Relaxed structures: F-43m CdS(110) on Pnma SrHfO3(001)

2 cells of CdS(110) on 1 of SrHfO3(001), with [001] along [100]; the film is strained by −1.4% and −1.7% in the plane and +1.7% along its normal. The learned potential PET-MAD placed the film on the substrate, for up to three pairs of terminations. DFT then relaxed up to 6 Å on each side of the interface, with the rest of the substrate held and the rest of the film rigid, and the same atoms of each slab alone.

The interface (22 Cd, 14 Hf, 42 O, 22 S and 14 Sr atoms), relaxed in r2SCAN+rVV10:
114
Lattice="5.779 0 0 0 8.1463 0 0 0 56" pbc="T T F"
O 1.903 0.051 7.125
O 1.902 4.026 7.125
O 5.577 6.112 7.655
Sr 3.018 6.114 7.83
Sr 3.037 2.041 7.987
O 5.605 2.039 8.074
Hf 0.235 4.12 8.086
Hf 0.235 8.103 8.085
O 4.115 4.258 9.242
O 4.116 7.964 9.242
O 1.126 4.311 9.814
O 1.126 7.907 9.812
O 2.74 2.038 10.515
Hf 2.921 0.008 10.887
Sr 0.147 2.038 10.946
Hf 2.921 4.067 10.888
Sr 5.608 6.111 10.933
O 2.985 6.111 11.277
O 4.516 0.291 12.176
O 4.516 3.782 12.176
O 1.627 0.291 12.54
O 1.627 3.782 12.54
O 0.079 6.11 13.406
Hf 0 0 13.798
Sr 3.031 2.037 13.768
Hf 0 4.073 13.798
Sr 2.748 6.11 13.828
O 5.7 2.037 14.191
O 4.152 4.364 15.057
O 4.152 7.855 15.057
O 1.263 4.364 15.421
O 1.263 7.855 15.421
O 2.81 2.037 16.286
Sr 5.638 6.11 16.649
Hf 2.889 0 16.679
Sr 0.141 2.037 16.709
Hf 2.889 4.073 16.679
O 2.969 6.11 17.072
O 4.516 0.291 17.938
O 4.516 3.782 17.938
O 1.627 0.291 18.301
O 1.627 3.782 18.301
O 0.079 6.11 19.167
Sr 3.031 2.037 19.53
Hf 0 0 19.56
Hf 0 4.073 19.56
Sr 2.748 6.11 19.59
O 5.7 2.037 19.953
O 4.152 4.364 20.818
O 4.152 7.855 20.818
O 1.271 4.336 21.205
O 1.271 7.883 21.205
O 2.834 2.036 22.038
Sr 5.607 6.109 22.339
Sr 0.196 2.035 22.408
Hf 2.891 0.01 22.475
Hf 2.891 4.061 22.475
O 2.954 6.109 22.844
O 4.697 0.19 23.512
O 4.697 3.881 23.512
O 1.792 0.347 24.203
O 1.792 3.724 24.203
O 0.269 6.108 24.902
Hf 5.708 4.074 25.188
Hf 5.707 8.142 25.188
Sr 2.726 6.108 25.383
O 5.561 2.035 25.606
Sr 2.92 2.034 25.76
O 4.193 4.447 26.387
O 4.192 7.771 26.386
S 1.294 4.16 27.637
S 1.294 8.05 27.637
Cd 5.174 6.107 27.683
Cd 5.742 2.033 27.959
S 4.043 2.027 29.76
Cd 2.612 4.118 29.765
Cd 2.612 8.082 29.764
S 4.108 6.1 29.937
S 1.214 0.023 31.886
Cd 5.449 2.021 31.878
S 1.214 4.02 31.885
Cd 5.584 6.094 31.969
S 4.088 2.02 34
Cd 2.597 4.056 34.001
S 4.088 6.093 34
Cd 2.597 8.129 34.001
Cd 5.487 2.019 36.109
S 1.199 4.056 36.108
Cd 5.487 6.092 36.109
S 1.199 8.129 36.108
S 4.088 2.02 38.217
Cd 2.597 4.056 38.218
S 4.088 6.093 38.217
Cd 2.597 8.129 38.218
Cd 5.487 2.019 40.327
S 1.199 4.056 40.326
Cd 5.487 6.092 40.327
S 1.199 8.129 40.326
S 4.088 2.02 42.434
Cd 2.597 4.056 42.435
S 4.088 6.093 42.434
Cd 2.597 8.129 42.435
Cd 5.535 2.031 44.484
Cd 5.535 6.104 44.484
S 1.245 4.069 44.575
S 1.245 8.142 44.575
S 4.098 2.044 46.57
S 4.098 6.117 46.57
Cd 2.614 0.007 46.759
Cd 2.614 4.08 46.759
Cd 0.144 2.047 48.236
Cd 0.144 6.12 48.236
S 1.33 0.01 48.906
S 1.33 4.083 48.906

The strained slab of F-43m CdS(110) alone (22 Cd and 22 S atoms), relaxed in r2SCAN+rVV10:
44
Lattice="5.779 0 0 0 8.1463 0 0 0 34.56" pbc="T T F"
S 1.287 4.048 6.591
S 1.287 8.121 6.591
Cd 0.101 2.013 7.261
Cd 0.101 6.086 7.261
Cd 2.57 4.045 8.739
Cd 2.57 8.118 8.739
S 4.054 2.009 8.927
S 4.054 6.082 8.927
S 1.202 4.034 10.924
S 1.202 8.107 10.924
Cd 5.492 1.996 11.012
Cd 5.492 6.07 11.012
S 4.045 1.985 13.062
Cd 2.554 4.021 13.063
S 4.045 6.058 13.062
Cd 2.554 8.094 13.063
Cd 5.443 1.984 15.172
S 1.156 4.022 15.171
Cd 5.443 6.057 15.172
S 1.156 8.095 15.171
S 4.045 1.985 17.279
Cd 2.554 4.021 17.28
S 4.045 6.058 17.279
Cd 2.554 8.094 17.28
Cd 5.443 1.984 19.389
S 1.156 4.022 19.388
Cd 5.443 6.057 19.389
S 1.156 8.095 19.388
S 4.045 1.985 21.497
Cd 2.554 4.021 21.498
S 4.045 6.058 21.497
Cd 2.554 8.094 21.498
Cd 5.492 1.996 23.546
Cd 5.492 6.069 23.546
S 1.202 4.034 23.637
S 1.202 8.107 23.637
S 4.054 2.009 25.633
S 4.054 6.082 25.633
Cd 2.57 4.045 25.821
Cd 2.57 8.118 25.821
Cd 0.101 2.013 27.299
Cd 0.101 6.086 27.299
S 1.287 4.048 27.969
S 1.287 8.121 27.969

The interface (22 Cd, 14 Hf, 42 O, 22 S and 14 Sr atoms), relaxed in r2SCAN+rVV10:
114
Lattice="5.779 0 0 0 8.1463 0 0 0 56" pbc="T T F"
O 3.834 0.053 7.113
O 1.865 3.99 7.225
O 0.08 6.12 7.812
Sr 2.809 6.144 8.042
Sr 2.91 2.06 8.142
Hf 5.471 8.093 8.146
Hf 0.217 4.112 8.228
O 5.69 2.034 8.305
O 4.085 4.314 9.331
O 1.469 7.964 9.534
O 4.405 7.778 9.729
O 1.128 4.251 9.954
O 2.846 2.035 10.675
Hf 2.866 0.001 11.047
Sr 0.105 2.029 11.042
Hf 2.93 4.072 11.035
Sr 5.72 6.144 11.057
O 2.874 6.103 11.438
O 4.516 0.291 12.317
O 4.516 3.782 12.317
O 1.627 0.291 12.68
O 1.627 3.782 12.68
O 0.079 6.11 13.546
Hf 0 0 13.939
Sr 3.031 2.037 13.909
Hf 0 4.073 13.939
Sr 2.748 6.11 13.969
O 5.7 2.037 14.332
O 4.152 4.364 15.197
O 4.152 7.855 15.197
O 1.263 4.364 15.561
O 1.263 7.855 15.561
O 2.81 2.037 16.427
Hf 2.889 0 16.819
Sr 0.141 2.037 16.849
Hf 2.889 4.073 16.819
Sr 5.638 6.11 16.79
O 2.969 6.11 17.212
O 4.516 0.291 18.078
O 4.516 3.782 18.078
O 1.627 0.291 18.442
O 1.627 3.782 18.442
O 0.079 6.11 19.307
Hf 0 0 19.7
Sr 3.031 2.037 19.67
Hf 0 4.073 19.7
Sr 2.748 6.11 19.73
O 5.7 2.037 20.093
O 4.152 4.364 20.959
O 4.152 7.855 20.959
O 1.314 7.791 21.239
O 1.252 4.362 21.336
O 2.788 2.037 22.223
Sr 0.079 2.031 22.616
Hf 2.863 4.08 22.586
Sr 5.678 6.092 22.578
Hf 2.882 8.132 22.56
O 3.039 6.113 22.944
O 4.528 3.767 23.791
O 1.322 0.187 23.88
O 4.261 0.307 24.118
O 1.608 3.98 24.256
O 5.606 6.117 25.177
Sr 2.892 6.031 25.43
Hf 0.137 8.139 25.45
Sr 2.865 1.99 25.475
Hf 5.604 4.05 25.48
O 0.211 2.051 25.71
O 3.826 4.023 26.479
O 1.85 7.944 26.536
S 4.836 0.059 27.913
S 0.702 4.416 27.93
Cd 0.703 1.907 28.26
Cd 1.195 6.915 28.419
Cd 3.925 4.247 28.722
S 2.685 2.207 29.807
S 2.844 6.158 30.077
Cd 4.013 0.182 30.391
S 5.383 4.145 31.749
S 0.07 0.131 32.024
Cd 1.324 2.387 31.995
Cd 1.221 5.979 32.056
Cd 4.283 0.101 34.027
S 2.792 2.138 34.026
Cd 4.283 4.174 34.027
S 2.792 6.212 34.026
S 5.681 0.102 36.135
Cd 1.394 2.138 36.136
S 5.681 4.175 36.135
Cd 1.394 6.211 36.136
Cd 4.283 0.101 38.244
S 2.792 2.138 38.243
Cd 4.283 4.174 38.244
S 2.792 6.212 38.243
S 5.681 0.102 40.352
Cd 1.394 2.138 40.353
S 5.681 4.175 40.352
Cd 1.394 6.211 40.353
Cd 4.283 0.101 42.462
S 2.792 2.138 42.46
Cd 4.283 4.174 42.462
S 2.792 6.212 42.46
Cd 1.345 2.15 44.51
Cd 1.345 6.223 44.51
S 5.635 0.114 44.601
S 5.635 4.187 44.601
S 2.783 2.162 46.596
S 2.783 6.236 46.596
Cd 4.267 0.125 46.785
Cd 4.267 4.199 46.785
Cd 0.957 2.166 48.263
Cd 0.957 6.239 48.263
S 5.55 0.128 48.932
S 5.55 4.201 48.932
